Relaxed structures: amorphous B67Mg33 oxide

A learned potential made each cell by melting and quenching, and DFT then relaxed it at 0 K.

A cell of the glass, with its volume free (B28Mg14O56), relaxed in r2SCAN+rVV10:
98
Lattice="10.2761 0 0 0 10.2761 0 0 0 10.2761" pbc="T T T"
O 5.716 9.857 0.006
O 4.178 1.336 0.131
O 8.033 0.22 0.182
O 0.454 2.673 0.486
B 8.279 7.399 0.473
B 1.409 3.754 0.58
Mg 3.896 3.13 0.715
Mg 5.756 6.904 0.683
O 9.59 7.539 0.673
O 0.655 5.018 0.774
O 4.545 5.243 0.848
O 7.284 8.296 0.839
Mg 3.906 9.713 0.884
O 2.191 9.429 1.715
O 2.25 3.514 1.833
B 5.347 4.956 1.925
B 0.933 5.607 2.009
O 1.685 6.705 2.098
Mg 0.53 8.345 2.087
O 4.666 8.014 2.182
O 5.212 3.605 2.303
B 1.598 0.151 2.417
O 6.249 5.792 2.442
O 2.336 1.318 2.651
B 1.775 2.552 2.707
O 5.471 10.091 2.75
O 0.318 10.215 2.819
O 6.538 1.861 2.998
O 0.283 5.139 3.124
B 5.39 8.75 3.078
Mg 3.196 7.172 3.246
B 6.001 3.052 3.276
B 6.19 0.662 3.563
O 0.792 2.832 3.602
B 0.049 3.966 3.739
O 10.039 7.886 4.24
O 5.96 8.301 4.262
O 6.167 3.689 4.497
O 4.248 6.096 4.489
Mg 6.283 6.229 4.46
O 2.093 8.067 4.536
Mg 9.871 10.194 4.579
O 9.326 3.981 4.675
O 6.488 0.344 4.823
B 8.732 7.719 4.794
B 0.97 7.512 4.894
O 8.179 8.987 4.855
O 9.193 1.607 5.191
O 8.178 6.567 5.172
B 6.745 9.255 5.185
B 9.024 2.877 5.51
B 5.393 3.406 5.595
O 4.086 3.718 5.822
B 4.171 5.969 5.83
O 0.752 6.523 5.865
O 0.594 10.1 6.317
Mg 9.381 5.272 6.394
B 1.721 5.714 6.499
O 5.425 5.932 6.5
O 3.029 6.1 6.605
O 6.512 9.002 6.599
O 5.804 2.832 6.781
O 8.729 3.309 6.774
O 2.876 0.102 7.025
O 1.172 4.599 7
Mg 9.604 1.12 7.083
B 1.627 9.755 7.119
B 4.44 3.327 7.257
O 7.862 0.569 7.555
B 7.27 9.657 7.608
B 3.771 0.904 7.653
O 3.523 2.284 7.674
Mg 7.3 2.85 8.002
B 5.537 5.563 7.951
Mg 1.819 3.154 8.081
O 1.44 8.788 8.08
O 4.909 0.436 8.233
O 4.572 4.395 8.196
O 6.918 5.02 8.233
O 9.148 5.864 8.318
Mg 5.139 8.602 8.336
O 0.383 1.93 8.504
O 5.157 6.64 8.838
O 7.192 8.89 8.781
B 7.924 5.734 8.864
B 2.346 8.15 8.941
O 2.021 6.855 9.241
Mg 3.475 5.586 9.432
O 3.464 8.728 9.421
O 6.425 1.831 9.605
Mg 0.242 6.345 9.634
B 5.274 0.873 9.676
B 10.051 2.292 9.66
O 8.635 2.403 9.665
O 2.366 3.9 9.795
B 7.7 1.424 9.979
O 7.673 6.263 10.141
B 7.091 9.441 10.184

A cell of the glass, with its volume free (B28Mg14O56), relaxed in r2SCAN+rVV10:
98
Lattice="9.9411 0 0 0 9.9411 0 0 0 9.9411" pbc="T T T"
Mg 3.219 5.701 0.299
O 3.924 9.388 0.263
Mg 6.569 6.551 0.415
O 1.674 8.433 0.433
O 6.371 2.889 0.674
O 0.159 3.069 0.74
B 9.114 6.642 0.681
B 6.27 1.436 0.767
O 0.054 0.096 0.907
Mg 4.246 3.004 0.981
O 0.29 5.934 1.121
O 4.973 5.833 1.281
B 1.122 9.319 1.335
O 5.897 8.895 1.371
O 2.443 3.337 1.527
O 8.173 7.131 1.498
B 4.589 9.644 1.479
O 7.32 0.825 1.646
O 4.978 1.182 1.579
B 1.202 2.874 1.591
Mg 9.105 1.602 1.803
B 6.914 9.507 2.112
O 2.379 5.846 2.216
B 1.092 6.239 2.26
B 5.178 5.212 2.468
O 1.61 9.401 2.609
O 0.919 2.063 2.743
O 4.691 3.971 2.766
O 4.017 9.208 2.761
O 0.517 6.873 3.302
B 2.726 8.973 3.276
O 7.258 9.009 3.316
Mg 2.767 4.206 3.427
O 5.959 5.948 3.389
Mg 8.67 7.627 3.368
Mg 5.065 2.024 3.803
O 8.88 2.099 3.876
B 0.328 2.499 3.945
O 0.516 3.937 4.15
Mg 5.445 8.595 4.143
O 3.273 2.375 4.441
O 6.646 2.745 4.441
O 2.671 8.405 4.49
B 7.92 2.813 4.594
B 6.622 5.765 4.563
O 7.87 6.29 4.631
Mg 1.544 6.778 5.036
B 9.652 4.45 5.134
O 5.154 0.344 5.159
O 1.037 1.907 5.195
O 2.818 5.172 5.177
B 2.453 1.855 5.301
O 8.489 3.775 5.501
O 9.222 7.898 5.542
O 6.022 5.313 5.726
O 9.897 5.65 5.706
B 8.725 6.565 5.849
O 5.063 7.527 5.766
B 5.075 6.253 6.193
Mg 3.375 8.567 6.292
O 0.235 9.862 6.252
O 2.485 0.947 6.43
B 3.301 4.821 6.388
B 5.465 0.447 6.466
B 0.908 1.094 6.487
B 9.469 8.761 6.573
O 1.962 7.366 6.92
O 6.64 0.826 7.007
O 3.047 3.621 7.017
O 4.176 5.695 7.056
O 8.052 6.436 7.081
Mg 7.466 4.528 7.338
O 4.453 9.88 7.415
O 0.617 1.801 7.677
B 3.203 0.718 7.852
O 9.053 8.527 7.859
B 9.336 2.397 8.059
O 9.175 3.714 8.066
B 2.292 6.821 8.119
O 6.558 2.892 8.201
B 6.961 1.48 8.266
B 3.514 3.242 8.283
B 8.162 7.328 8.269
O 8.446 1.415 8.472
O 3.515 1.882 8.541
O 2.294 9.746 8.5
O 1.824 5.724 8.741
O 6.909 7.718 8.795
Mg 0.158 0.01 8.873
O 3.307 7.534 8.909
Mg 5.539 9.034 9.003
O 3.937 4.037 9.277
O 6.848 4.889 9.324
O 9.008 6.562 9.254
O 6.294 0.84 9.401
B 6.562 3.599 9.417
Mg 0.267 4.745 9.362
B 2.798 8.77 9.542

A cell of the glass, with its volume free (B28Mg14O56), relaxed in r2SCAN+rVV10:
98
Lattice="10.1689 0 0 0 10.1689 0 0 0 10.1689" pbc="T T T"
B 9.836 10.085 0.12
O 4.991 2.032 0.356
O 2.543 5.716 0.37
B 3.061 6.939 0.46
Mg 6.06 7.051 0.714
O 0.236 6.329 0.894
O 7.885 7.855 0.887
Mg 0.067 2.75 1.102
O 9.085 9.962 1.26
O 5.419 5.126 1.372
O 2.804 7.851 1.446
B 4.617 1.556 1.557
B 8.209 8.941 1.681
O 3.284 1.309 1.789
O 9.329 4.497 1.874
B 9.825 5.786 1.994
O 5.08 7.999 2.136
B 3.768 8.233 2.35
O 8.736 2.375 2.533
O 1.402 2.576 2.461
O 5.536 1.344 2.579
B 5.081 4.557 2.554
B 2.534 1.987 2.765
B 8.811 3.659 2.925
O 7.721 9.208 2.916
O 9.717 6.526 3.133
O 5.94 3.649 3.18
O 3.885 4.72 3.191
O 1.919 5.992 3.282
B 6.045 2.296 3.402
O 3.409 8.876 3.513
Mg 8.359 0.787 3.664
B 2.641 4.948 3.677
Mg 6.168 8.418 3.743
B 0.849 6.703 3.944
O 1.129 8.121 3.946
O 3.148 2.022 4.052
O 8.623 4.22 4.14
B 2.213 8.893 4.183
O 6.663 6.552 4.374
O 6.765 1.925 4.507
O 2.154 4.094 4.69
Mg 8.618 6.309 4.783
B 2.929 2.956 5.002
Mg 0.157 4.105 5.312
O 0.505 6.147 5.251
O 2.145 9.687 5.324
O 9.221 0.053 5.441
O 6.354 9.385 5.415
Mg 7.146 3.736 5.462
O 10.069 2.253 5.563
B 6.124 6.257 5.591
O 8.337 8.036 5.972
B 9.348 8.951 6.003
O 5.718 5.052 6.057
Mg 6.249 0.978 6.181
B 9.81 1.148 6.208
O 3.478 2.872 6.248
B 1.711 8.81 6.285
O 8.447 5.052 6.427
B 6.901 8.523 6.382
O 6.041 7.301 6.556
O 0.364 8.583 6.614
O 7.328 2.404 7.004
Mg 1.57 6.256 6.985
O 2.542 8.032 7.02
O 3.166 5.146 7.187
B 3.564 3.837 7.285
O 9.935 0.805 7.534
O 0.283 4.631 7.501
B 9.131 5.137 7.541
Mg 4.784 6.211 7.651
O 7.106 9.139 7.707
O 5.345 0.573 7.872
B 7.778 2.854 8.168
O 1.17 2.564 8.317
B 6.022 9.68 8.338
O 4.087 3.372 8.446
B 10.137 1.733 8.566
B 0.796 3.83 8.581
O 8.52 5.671 8.707
O 8.974 2.67 8.773
Mg 1.654 8.55 8.763
Mg 3.935 1.444 8.929
O 6.971 3.833 8.87
B 7.198 5.189 8.884
O 1.007 6.651 8.915
O 6.139 5.961 9.163
O 3.197 9.73 9.297
B 4.158 8.825 9.472
O 5.527 8.988 9.478
O 10.154 9.031 9.536
O 3.841 7.424 9.554
Mg 9.3 7.323 9.731
O 0.814 4.331 9.829
O 0.114 1.187 9.955
Mg 5.215 3.905 9.96
B 1.169 5.753 10.052

A cell of the glass, with its volume free (B28Mg14O56), relaxed in r2SCAN+rVV10:
98
Lattice="10.2204 0 0 0 10.2204 0 0 0 10.2204" pbc="T T T"
O 0.478 8.957 0.021
O 1.273 5.556 0.148
B 2.074 4.499 0.209
Mg 8.767 8.991 0.274
O 2.692 9.852 0.301
B 9.401 2.556 0.389
O 8.107 5.195 0.438
O 6.138 6.575 0.496
O 0.278 1.74 0.579
B 5.53 7.839 0.791
B 1.438 9.541 0.751
B 7.114 5.848 1.205
O 8.455 2.652 1.401
O 3.257 2.027 1.503
O 2.689 4.37 1.543
Mg 4.123 0.191 1.641
O 8.232 7.829 1.672
O 4.849 8.283 1.84
B 0.301 0.989 2.014
O 1.184 10.104 1.996
B 3.27 3.238 2.056
Mg 1.114 5.845 2.082
O 9.17 0.595 2.326
B 8.437 1.736 2.49
O 7.028 5.496 2.489
B 8.795 7.867 2.878
O 0.868 1.955 2.967
Mg 8.327 4.148 2.995
O 0.089 4.294 3.005
O 10.127 7.412 3.044
O 2.17 7.234 3.072
O 3.731 3.298 3.398
B 0.694 3.206 3.529
O 4.301 0.538 3.61
O 7.935 2.294 3.584
Mg 4.039 7.503 3.591
B 1.109 7.883 3.603
O 4.48 5.586 3.799
O 8.113 8.186 4.021
O 6.557 9.998 3.974
Mg 2.648 1.614 4.105
B 5.498 0.641 4.231
B 4.342 4.31 4.151
B 6.843 8.679 4.168
Mg 6.394 5.925 4.297
O 5.867 7.798 4.579
O 1.179 8.844 4.589
O 1.392 3.182 4.739
O 7.848 4.821 4.918
O 5.851 1.624 5.143
O 4.958 3.918 5.325
O 3.428 8.472 5.35
B 2.341 9.242 5.252
Mg 7.891 2.037 5.517
O 2.298 0.395 5.699
B 8.894 4.679 5.734
O 9.478 3.415 5.857
O 9.04 0.677 6
B 5.309 2.675 5.971
B 0.718 3.277 6.038
O 9.433 5.741 6.444
Mg 5.2 8.412 6.408
B 9.723 10.007 6.619
O 1.234 4.52 6.668
O 4.153 2.23 6.756
O 9.422 8.651 6.796
O 1.268 2.282 6.918
O 6.512 2.991 6.88
B 0.489 5.62 6.897
B 1.658 0.915 6.985
O 7.039 8.415 7.135
B 3.991 0.971 7.325
O 4.767 10.119 7.334
O 0.68 10.203 7.409
O 5.295 6.679 7.515
B 8.295 8.325 7.527
Mg 2.764 3.593 7.648
O 1.069 6.668 7.559
B 6.344 3.944 7.829
B 4.566 5.631 7.831
O 3.186 5.65 7.863
B 2.405 6.789 7.981
O 2.772 0.914 8.08
O 5.045 4.362 8.11
O 2.729 7.987 8.414
Mg 0.546 8.395 8.388
O 7.357 4.602 8.5
Mg 6.729 7.173 8.765
O 8.61 7.836 8.809
Mg 3.881 9.428 9.044
O 9.152 3.364 9.521
O 2.359 3.528 9.517
B 8.216 4.376 9.576
O 5.705 8.611 9.825
O 7.482 0.103 10.018
Mg 2.258 1.663 10.038
B 6.198 10.125 10.007
O 5.087 0.629 10.173

A cell of the glass, with its volume free (B28Mg14O56), relaxed in r2SCAN+rVV10:
98
Lattice="10.3216 0 0 0 10.3216 0 0 0 10.3216" pbc="T T T"
O 0.65 5.432 0.272
O 9.123 0.145 0.405
O 7.325 9.064 0.594
Mg 2.57 0.215 0.65
B 4.342 2.886 0.762
Mg 10.2 1.659 0.935
B 6.794 7.795 0.958
O 7.602 6.734 1.157
O 3.857 1.619 1.322
O 5.472 7.779 1.273
O 5.599 2.878 1.41
Mg 9.442 6.058 1.355
O 3.195 8.903 1.467
Mg 7.71 0.402 1.816
B 5.191 1.586 1.823
O 1.221 3.107 1.751
O 8.636 2.117 2.061
O 8.515 4.519 2.237
O 5.809 0.551 2.342
O 1.307 0.791 2.257
B 1.591 2.124 2.569
Mg 6.863 5.568 2.621
O 1.402 7.854 2.559
B 2.509 8.617 2.598
Mg 4.912 9.086 2.662
B 8.685 3.291 2.764
O 9.787 6.88 3.274
O 8.1 9.582 3.513
B 0.536 7.757 3.667
O 3.048 9.163 3.755
O 2.085 2.21 3.897
O 5.314 5.352 3.858
O 0.084 9.136 4.093
B 9.317 9.936 4.116
Mg 1.49 0.306 4.239
O 8.877 3.173 4.163
O 6.001 8.545 4.204
B 4.772 4.198 4.31
O 7.702 6.382 4.28
B 9.012 6.354 4.302
O 3.408 4.092 4.439
O 5.601 3.087 4.538
B 7.18 9.096 4.496
O 9.55 0.9 4.552
B 8.589 1.938 4.662
B 2.411 3.25 4.8
O 1.265 7.253 4.905
O 7.394 1.658 5.236
Mg 6.003 6.648 5.27
O 9.736 5.872 5.411
B 6.181 2.302 5.493
Mg 2.789 8.421 5.546
B 0.747 6.225 5.66
O 7.702 9.291 5.758
O 1.701 3.258 5.937
O 2.007 10.125 6.066
O 4.047 7.422 6.531
O 1.53 5.591 6.562
O 5.593 2.053 6.693
O 6.719 5.325 6.687
B 6.823 9.213 6.842
B 1.342 4.148 7.045
O 6.275 7.957 6.978
B 1.963 0.628 7.116
O 4.431 4.731 7.108
Mg 8.633 5.524 7.101
O 10.173 4.017 7.296
B 5.741 4.761 7.425
B 5.028 7.557 7.505
O 0.77 1.087 7.639
O 6.394 10.225 7.584
O 3.146 1.11 7.688
B 6.159 1.282 7.87
Mg 3.117 5.975 7.904
O 9.607 6.899 7.931
Mg 3.989 3.093 8.173
O 2.093 3.972 8.234
O 7.322 1.977 8.41
B 9.575 3.528 8.391
B 7.206 3.298 8.62
O 6.019 3.971 8.584
B 3.971 0.514 8.665
O 8.348 4.101 8.68
O 4.848 7.073 8.719
O 5.064 1.348 8.896
B 0.737 1.635 8.877
B 9.578 7.754 8.929
O 8.708 8.83 8.978
O 10.071 2.588 9.241
O 3.617 9.777 9.379
O 2.318 6.82 9.541
O 1.491 1.372 9.935
B 1.076 6.607 10.035
O 0.077 7.621 10.079
O 3.719 3.645 10.235
Mg 3.938 7.935 10.188
B 8.462 9.453 10.163
Mg 1.765 3.872 10.281
